Relaxed structures: amorphous Ge39Si17Se44

A learned potential made each cell by melting and quenching, and DFT then relaxed it at 0 K.

A cell of the glass, with its volume free (39 Ge, 44 Se and 17 Si atoms), relaxed in r2SCAN+rVV10:
100
Lattice="13.8086 0 0 0 13.8086 0 0 0 13.8086" pbc="T T T"
Se 8.911 5.654 0.054
Si 3.072 8.925 0.052
Se 11.432 7.945 0.243
Se 12.284 4.436 0.607
Se 12.944 10.989 0.746
Si 0.667 5.02 0.847
Se 6.978 13.047 0.918
Se 2.04 3.242 1.262
Ge 5.329 5.148 1.615
Ge 3.248 12.51 1.582
Se 9.76 2.107 1.655
Se 1.181 13.593 1.697
Ge 5.179 0.208 2.176
Ge 4.067 8.813 2.22
Ge 6.516 8.783 2.193
Si 11.481 3.389 2.482
Ge 5.735 2.781 2.598
Se 1.007 6.49 2.649
Ge 3.498 6.414 2.845
Se 6.883 6.487 2.984
Ge 8.135 2.404 3.431
Si 1.22 2.927 3.391
Se 12.952 1.935 3.53
Ge 0.845 10.639 3.452
Se 3.48 10.863 3.451
Ge 10.151 12.699 3.695
Se 10.675 5.037 3.831
Ge 7.004 10.413 4.082
Ge 6.07 12.77 4.242
Se 9.379 10.506 4.319
Se 2.702 1.523 4.475
Se 8.174 0.204 4.592
Si 4.495 3.013 4.631
Ge 1.123 4.834 4.887
Se 3.61 5.263 5.074
Se 0.815 12.532 5.065
Ge 9.19 3.74 5.238
Se 0.849 8.874 5.272
Se 5.836 9.178 5.823
Ge 12.726 6.061 6.043
Se 11.236 0.081 6.175
Se 5.817 2.409 6.238
Ge 7.443 5.131 6.46
Si 0.878 10.782 6.504
Se 5.252 12.916 6.561
Ge 10.506 2.276 6.909
Ge 1.163 3.079 7.002
Se 8.962 7.047 6.964
Se 12.496 3.787 7.334
Si 4.983 10.742 7.286
Ge 1.859 6.949 7.701
Se 12.762 10.865 7.693
Ge 12.716 13.233 7.99
Ge 2.672 10.673 8.058
Se 9.317 10.738 8.203
Ge 8.297 13.043 8.237
Se 13.222 7.062 8.253
Ge 0.988 0.77 8.43
Se 5.399 6.885 8.634
Se 7.842 3.845 8.792
Se 2.041 4.525 8.802
Si 7.674 7.374 8.809
Ge 9.395 1.833 9.164
Se 4.951 1.849 9.441
Ge 2.199 8.69 9.542
Ge 5.889 10.373 9.489
Ge 2.352 12.72 9.489
Si 8.059 9.525 9.647
Ge 13.429 4.753 9.681
Se 11.51 13.121 10.043
Si 8.423 5.623 10.158
Ge 4.541 8.496 10.252
Si 4.194 -0.001 10.537
Se 0.478 1.919 10.527
Se 10.605 6.313 10.568
Se 7.991 13.424 10.653
Se 12.43 9.679 10.853
Ge 5.971 12.293 10.934
Se 10.728 2.864 10.957
Si 12.212 1.165 11.132
Si 0.845 9.417 11.443
Si 5.056 2.556 11.61
Se 3.861 4.456 11.746
Ge 1.612 11.723 11.686
Ge 8.636 9.222 11.986
Si 7.497 4.919 12.239
Se 7.168 2.652 12.516
Se 3.759 0.932 12.615
Si 9.899 7.241 12.55
Ge 4.896 8.017 12.625
Se 1.114 5.996 12.684
Se 9.777 11.161 12.81
Ge 5.404 5.718 12.998
Si 11.677 9.977 12.983
Ge 5.874 11.501 13.22
Se 12.238 0.656 13.346
Ge 3.432 11.228 13.349
Ge 0.171 12.83 13.435
Ge 0.754 8.305 13.625
Ge 6.789 9.256 13.555

A cell of the glass, with its volume free (39 Ge, 44 Se and 17 Si atoms), relaxed in r2SCAN+rVV10:
100
Lattice="13.8881 0 0 0 13.8881 0 0 0 13.8881" pbc="T T T"
Se 13.351 2.767 0.016
Ge 1.785 6.061 0.017
Ge 3.067 8.189 0.027
Se 7.438 6.469 0.143
Si 1.929 10.336 0.082
Si 4.378 1.619 0.25
Se 8.94 13.735 0.327
Se 13.318 6.568 0.459
Ge 6.501 8.67 0.478
Se 10.166 4.037 0.775
Si 9.593 11.644 0.879
Ge 7.619 10.522 1.682
Ge 9.04 5.771 1.869
Ge 4.589 8.28 1.948
Ge 2.478 4.55 1.988
Ge 5.635 11.957 1.995
Ge 0.105 3.541 2.125
Ge 9.643 1.284 2.249
Se 10.549 7.57 2.223
Se 1.715 11.189 2.173
Se 11.248 11.331 2.413
Ge 3.614 2.317 2.47
Ge 13.865 5.86 2.819
Ge 3.913 10.483 2.905
Se 5.823 3.251 3.055
Ge 11.106 13.461 3.557
Se 5.591 13.691 3.662
Se 13.487 13.837 3.724
Ge 5.268 6.782 3.799
Ge 7.939 0.397 3.921
Si 13.518 2.208 4.028
Ge 7.741 6.006 4.002
Ge 7.827 9.911 4.061
Se 11.357 3.05 4.201
Ge 2.961 5.651 4.346
Ge 9.38 8.015 4.254
Se 0.555 8.733 4.744
Ge 2.547 0.98 4.984
Ge 4.854 4.096 5.083
Ge 5.838 8.793 5.086
Ge 8.278 12.133 5.112
Si 4 10.288 5.302
Se 10.936 9.166 5.646
Se 1.029 2.82 5.707
Ge 7.189 4.384 5.833
Ge 8.3 2.08 5.867
Se 10.501 12.506 5.901
Se 12.866 5.738 5.995
Si 12.805 8.011 6.203
Se 4.557 1.868 6.334
Si 10.592 2.802 6.343
Si 2.239 9.054 6.254
Ge 4.408 11.978 6.968
Se 3.055 7.086 7.138
Se 0.326 12.122 7.056
Ge 6.889 12.471 7.128
Ge 2.376 13.409 7.066
Si 11.161 4.911 7.345
Se 6.759 8.279 7.337
Se 11.892 1.343 7.519
Se 9.79 6.668 7.595
Ge 7.537 5.902 7.797
Se 7.748 0.795 7.886
Si 1.009 10.131 7.907
Se 13.165 8.699 8.355
Ge 9.776 13.139 8.491
Si 3.924 2.212 8.572
Ge 4.617 8.196 8.613
Se 2.653 4.121 8.735
Se 7.968 11.397 8.931
Ge 4.209 10.597 9.047
Se 3.02 0.266 9.295
Se 12.078 4.597 9.435
Si 11.986 2.357 9.579
Se 5.778 2.523 9.857
Se 1.989 10.317 9.938
Si 7.311 6.226 10.193
Se 12.406 11.992 10.379
Se 0.019 1.581 10.485
Ge 5.036 6.799 10.613
Se 8.367 8.163 10.71
Si 3.409 5.019 10.757
Se 10.474 1.388 11.041
Se 8.464 4.557 11.153
Si 12.402 0.151 11.412
Ge 4.923 10.865 11.397
Se 1.374 5.59 11.575
Si 4.503 3.16 11.675
Se 6.505 12.519 12.044
Ge 9.492 6.546 12.306
Ge 4.992 8.564 12.384
Se 2.796 1.884 12.493
Si 12.326 11.388 12.591
Se 3.04 12.011 12.652
Se 10.244 10.454 12.907
Se 13.824 9.709 13.036
Ge 12.069 4.696 13.061
Se 6.03 3.044 13.357
Se 12.769 13.395 13.575
Ge 5.01 13.134 13.831

A cell of the glass, with its volume free (39 Ge, 44 Se and 17 Si atoms), relaxed in r2SCAN+rVV10:
100
Lattice="13.8638 0 0 0 13.8638 0 0 0 13.8638" pbc="T T T"
Si 12.687 3.746 0.046
Ge 2.029 1.503 0.054
Se 4.619 4.68 0.405
Ge 11.009 0.591 0.611
Si 4.374 0.981 0.57
Si 11.495 7.088 0.696
Ge 8.541 1.016 0.921
Se 12.766 10.814 0.851
Ge 7.967 8.997 0.974
Se 10.965 4.893 1.104
Ge 4.75 7.025 1.442
Ge 5.075 12.682 1.371
Ge 0.269 2.445 1.481
Ge 8.951 11.187 1.627
Ge 0.638 12.582 1.709
Ge 5.299 2.843 1.786
Se 7.713 3.054 1.908
Si 7.406 13.026 1.974
Ge 12.795 0.573 2.296
Se 1.082 5.612 2.419
Se 7.109 7.324 2.377
Se 11.588 7.816 2.896
Si 12.071 10.042 2.952
Se 2.815 8.774 3.267
Ge 1.385 3.372 3.401
Se 4.094 12.058 3.475
Si 3.801 3.424 3.588
Se 10.288 11.336 3.639
Si 2.326 6.646 3.927
Se 7.358 13.742 4.129
Se 4.396 5.583 4.201
Ge 2.135 0.742 4.646
Ge 12.246 1.312 4.609
Se 13.55 10.508 4.666
Se 10.071 2.459 4.886
Si 5.912 12.144 4.956
Si 1.501 9.123 5.096
Ge 5.83 7.972 5.262
Se 4.233 2.043 5.368
Ge 13.851 3.008 5.507
Ge 11.992 12.863 5.594
Se 8.096 6.747 5.667
Ge 6.889 10.164 5.848
Se 1.133 7.023 5.86
Ge 9.238 9.142 5.951
Se 2.445 10.503 6.641
Ge 1.165 1.2 6.818
Si 9.815 1.595 6.932
Se 5.062 12.958 6.917
Se 9.925 13.158 7.038
Ge 4.631 3.886 7.32
Se 13.801 13.078 7.442
Se 11.104 6.412 7.451
Se 4.808 7.311 7.488
Se 7.797 2.111 7.939
Ge 5.786 10.828 7.943
Ge 8.732 6.614 8.006
Si 3.926 9.324 8.026
Se 2.394 4.597 8.05
Se 11.815 10.414 8.068
Se 8.555 9.122 8.497
Se 11.213 2.34 8.632
Si 2.103 2.429 8.608
Ge 0.166 9.223 8.756
Se 4.321 1.744 8.877
Ge 11.754 12.858 8.951
Ge 12.322 7.226 9.36
Si 9.234 1.948 9.708
Ge 6.943 12.184 9.65
Ge 10.645 9.1 9.775
Ge 7.03 6.918 9.968
Se 3.034 8.662 10.051
Se 2.84 12.486 10.222
Se 0.808 1.983 10.385
Se 12.298 5.135 10.568
Se 13.801 10.432 10.926
Se 9.384 0.056 10.985
Ge 4.648 2.837 11.041
Ge 6.395 4.587 10.979
Si 2.177 10.514 11.131
Ge 5.006 12.483 11.236
Se 8.475 3.312 11.45
Se 9.088 6.659 11.581
Se 7.731 10.663 11.674
Ge 2.331 2.982 11.93
Ge 10.162 10.227 12.006
Se 1.952 5.324 12.124
Ge 5.369 0.848 12.245
Si 13.566 5.365 12.427
Ge 7.789 1.146 12.458
Se 5.369 7.53 12.646
Se 11.674 2.082 12.672
Si 6.35 9.538 13.203
Se 0.93 13.382 13.231
Ge 7.002 5.545 13.295
Ge 9.714 8.184 13.339
Si 4.701 11.186 13.327
Se 13.425 7.443 13.396
Se 2.662 10.153 13.36
Ge 10.703 11.947 13.83

A cell of the glass, with its volume free (39 Ge, 44 Se and 17 Si atoms), relaxed in r2SCAN+rVV10:
100
Lattice="13.8291 0 0 0 13.8291 0 0 0 13.8291" pbc="T T T"
Ge 7.456 11.449 0.099
Ge 2.795 2.177 0.197
Se 9.494 4.661 0.203
Se 5.858 9.19 0.186
Ge 11.566 7.934 0.501
Ge 12.084 4.233 0.58
Ge 3.234 6.122 0.639
Ge 9.182 7.049 0.65
Se 9.384 10.372 1.255
Se 10.435 0.403 1.415
Se 6.705 2.82 1.523
Se 1.221 7.032 1.741
Ge 3.245 3.936 1.843
Ge 5.334 7.36 1.813
Se 2.78 0.429 1.938
Se 6.423 12.664 1.915
Se 1.899 10.964 2.344
Ge 8.796 3.599 2.379
Ge 11.189 2.485 2.536
Se 0.907 3.677 2.589
Si 7.707 7.225 2.563
Se 12.393 8.971 2.592
Ge 13.283 11.818 2.907
Si 8.355 9.452 3.065
Ge 5.03 2.839 3.277
Si 1.53 1.663 3.4
Ge 1.864 8.784 3.442
Ge 6.935 11.251 3.73
Ge 4.286 8.394 3.81
Se 13.47 0.5 3.921
Se 11.485 5.761 3.892
Ge 7.95 5.315 3.998
Ge 4.605 0.529 4.352
Si 11.45 7.954 4.426
Ge 2.962 11.932 4.443
Si 4.922 10.513 4.688
Ge 5.789 4.603 4.9
Se 9.575 9.144 4.986
Se 7.088 1.058 5.219
Se 10.731 2.681 5.29
Se 2.609 1.941 5.39
Se 13.285 11.222 5.39
Ge 7.948 12.744 5.421
Se 10.323 12.857 5.413
Ge 9.845 4.939 5.531
Ge 4.456 6.593 5.475
Ge 1.518 9.996 5.585
Ge 0.978 13.462 5.934
Se 0.739 5.132 6.123
Se 12.527 8.353 6.395
Si 10.7 0.857 6.74
Si 2.531 6.285 6.874
Ge 5.081 11.111 7.015
Se 6.416 3.849 7.14
Se 4.018 13.227 7.083
Se 5.82 7.573 7.254
Ge 13.007 0.7 7.499
Ge 12.981 6.289 7.593
Ge 1.877 8.503 7.61
Se 7.333 11.83 7.678
Ge 10.62 5.513 7.791
Se 9.532 7.666 8.09
Ge 6.121 0.324 8.206
Si 5.712 5.621 8.413
Se 9.234 0.931 8.493
Se 13.444 2.843 8.618
Ge 3.608 9.9 8.584
Se 3.386 5.038 8.754
Se 12.517 12.877 9.224
Ge 0.354 7.636 9.365
Se 1.998 11.503 9.49
Ge 10.236 4.215 9.895
Si 10.912 0.394 10.018
Si 8.912 7.166 10.179
Si 7.144 5.599 10.322
Ge 11.93 2.522 10.398
Se 7.994 3.503 10.396
Se 5.634 13.06 10.431
Se 1.978 1.029 10.622
Ge 1.969 6.162 10.593
Se 4.676 9.506 10.688
Se 10.691 6.186 11.242
Se 8.19 9.085 11.164
Si 2.849 10.751 11.425
Si 3.938 0.166 11.552
Ge 13.396 8.181 11.748
Se 10.002 13.52 11.972
Ge 3.482 7.51 12.162
Se 6.154 6.004 12.351
Si 0.905 1.374 12.656
Si 12.672 2.589 12.662
Ge 1.604 4.839 12.66
Se 1.603 9.299 12.743
Se 11.718 9.653 12.659
Se 4.812 1.826 12.806
Si 7.447 7.863 12.945
Se 3.406 12.265 13.016
Si 11.682 0.555 13.359
Se 13.712 13.237 13.418
Ge 13.419 6.276 13.578

A cell of the glass, with its volume free (39 Ge, 44 Se and 17 Si atoms), relaxed in r2SCAN+rVV10:
100
Lattice="13.8238 0 0 0 13.8238 0 0 0 13.8238" pbc="T T T"
Se 1.176 8.52 0.126
Se 10.708 0.19 0.211
Ge 2.728 1.05 0.241
Se 2.19 4.941 0.343
Se 0.957 13.085 0.291
Si 7.157 9.806 0.822
Ge 4.601 13.208 0.934
Si 13.783 4.756 0.964
Se 8.661 8.114 0.969
Se 13.489 2.537 1.122
Se 9.837 4.216 1.06
Ge 7.725 3.128 1.419
Ge 7.076 12.954 1.395
Se 6.183 5.009 1.562
Ge 2.44 6.653 2.279
Ge 9.573 13.266 2.307
Se 2.598 10.238 2.444
Ge 7.624 6.65 2.542
Se 4.11 2.659 2.599
Se 6.795 10.833 2.778
Se 0.028 5.807 3.015
Se 12.779 9.768 3.026
Ge 3.576 12.33 3.047
Ge 11.995 2.5 3.102
Ge 8.499 1.604 3.226
Ge 9.514 5.25 3.196
Se 12.027 13.806 3.357
Se 1.777 0.065 3.493
Ge 3.225 4.622 3.677
Se 6.615 0.277 3.969
Si 0.969 10.221 3.997
Ge 11.631 6.128 4.136
Se 6.225 7.622 4.222
Ge 5.143 1.971 4.646
Ge 8.765 3.532 4.803
Ge 11.779 8.559 4.823
Ge 5.14 5.577 4.955
Se 9.695 9.781 4.962
Ge 0.882 12.347 5.107
Se 13.739 2.746 5.162
Se 4.487 11.77 5.255
Se 1.671 8.619 5.459
Ge 2.184 3.464 5.602
Ge 12.346 12.905 5.602
Ge 6.53 3.705 5.761
Si 12.42 4.507 5.839
Se 8.996 13.44 6.005
Ge 3.37 1.363 6.203
Si 10.381 11.57 6.268
Si 2.825 12.861 6.364
Ge 10.423 3.41 6.609
Ge 13.479 8.101 6.605
Se 3.902 6.594 6.858
Si 10.06 1.151 7.398
Se 9.377 6.89 7.356
Si 2.213 4.989 7.46
Ge 13.683 5.774 7.46
Se 12.275 0.462 7.614
Se 7.223 10.914 7.894
Ge 6.368 2.981 8.133
Ge 6.018 7.151 8.281
Si 9.484 10.836 8.34
Ge 4.273 1.789 8.41
Se 2.847 12.052 8.514
Ge 10.152 4.895 8.573
Se 13.337 9.384 8.635
Ge 0.197 12.128 8.562
Ge 8.273 1.642 9.031
Si 9.715 8.554 8.953
Si 2.824 3.541 9.187
Se 0.68 2.811 9.266
Ge 12.297 5.671 9.504
Ge 5.952 4.983 9.628
Se 4.703 8.761 9.654
Si 11.816 8.041 9.821
Si 6.614 9.956 9.913
Ge 4.477 13.527 9.863
Se 10.107 12.117 10.132
Si 8.997 3.591 10.269
Se 8.18 8.406 10.64
Ge 8.244 13.569 10.716
Se 13.434 12.651 10.825
Se 1.086 6.687 10.906
Se 3.948 4.438 10.976
Ge 13.689 4.324 11.166
Se 2.822 0.761 11.448
Se 7.539 4.868 11.439
Ge 6.466 11.868 11.449
Se 2.741 10.845 11.626
Se 10.578 2.76 11.728
Se 11.906 8.973 11.898
Si 1.537 12.736 11.994
Si 9.221 1.05 12.579
Si 13.552 7.557 12.587
Ge 2.846 7.005 12.697
Ge 4.579 11.4 13.055
Se 7.158 1.786 13.304
Se 8.196 11.331 13.275
Se 12.254 5.893 13.497
Se 5.263 9.135 13.581

A cell of the glass, with its volume free (39 Ge, 44 Se and 17 Si atoms), relaxed in r2SCAN+rVV10:
100
Lattice="13.7037 0 0 0 13.7037 0 0 0 13.7037" pbc="T T T"
Ge 1.386 5.155 0.249
Se 1.658 2.741 0.32
Si 2.158 10.313 0.442
Se 11.513 2.266 0.523
Se 12.582 5.835 0.577
Ge 9.291 10.707 0.683
Se 8.613 4.728 0.763
Si 10.259 0.357 0.973
Ge 13.014 8.379 1.206
Si 9.142 7.028 1.346
Si 4.288 9.956 1.282
Se 5.367 12.016 1.649
Si 9.917 3.113 1.913
Se 8.511 1.311 2.11
Se 7.199 7.807 2.138
Se 11.733 12.666 2.06
Se 0.822 10.784 2.178
Si 1.933 2.433 2.528
Ge 1.928 5.615 2.664
Se 1.52 0.268 2.814
Se 4.226 2.741 3.053
Se 10.553 7.304 3.057
Se 4.189 8.755 3.21
Se 8.617 11.179 3.2
Ge 4.448 5.36 3.296
Se 0.41 7.345 3.251
Se 0.682 3.824 3.784
Se 10.522 3.792 4.005
Ge 1.925 9.427 4.046
Si 10.655 12.025 3.979
Ge 12.027 1.462 4.074
Ge 7.911 3.643 4.142
Ge 6.224 11.659 4.148
Ge 8.544 8.248 4.223
Se 11.921 10.23 4.693
Ge 1.907 0.344 5.206
Se 7.582 5.868 5.205
Ge 4.055 1.616 5.251
Se 10.367 0.009 5.413
Ge 6.196 0.361 5.354
Ge 1.99 11.611 5.54
Se 3.888 5.561 5.714
Ge 13.555 1.355 6.196
Se 7.823 2.122 6.158
Si 13.42 11.086 6.268
Ge 1.661 7.449 6.374
Se 11.586 6.714 6.544
Ge 4.298 3.489 6.841
Se 5.398 10.748 7.208
Se 9.009 10.796 7.157
Ge 13.637 5.565 7.262
Si 7.665 5.717 7.471
Ge 12.709 13.058 7.461
Si 3.211 11.39 7.569
Ge 5.792 13.1 7.618
Se 0.065 9.256 7.663
Ge 6.585 3.512 7.815
Ge 0.288 3.079 7.883
Se 10.398 3.53 7.952
Se 6.888 7.804 8.125
Se 3.35 7.824 8.269
Se 3.54 13.59 8.361
Ge 2.593 3.808 8.545
Si 8.902 8.916 8.519
Si 10.751 7.375 8.61
Si 9.481 5.456 8.871
Ge 2.147 9.899 9.216
Si 9.005 11.99 9.156
Ge 10.949 13.395 9.16
Se 0.602 12.457 9.3
Ge 0.097 6.182 9.625
Si 10.672 2.03 9.719
Ge 2.534 6.047 9.712
Ge 7.109 13.417 9.653
Ge 7.279 2.22 9.889
Si 12.928 2.48 10.06
Ge 12.231 7.846 10.497
Se 8.87 10.122 10.523
Se 2.978 2.574 10.648
Se 8.084 5.525 10.702
Si 12.627 12.854 10.817
Se 13.385 4.388 11.235
Ge 0.162 9.749 11.23
Ge 4.077 10.659 11.221
Ge 5.362 2.533 11.423
Ge 9.138 2.016 11.595
Ge 5.795 12.54 11.593
Se 13.495 1.026 11.781
Ge 3.03 4.842 11.912
Ge 9.675 4.389 12.139
Ge 11.34 6.243 12.225
Se 12.329 11.297 12.429
Se 2.41 11.917 12.586
Se 5.26 4.525 12.781
Se 5.227 0.76 12.959
Se 9.334 12.876 13.012
Se 9.71 7.931 13.081
Se 5.349 9.17 13.063
Se 1.321 8.352 13.183
Ge 6.91 11.197 13.46
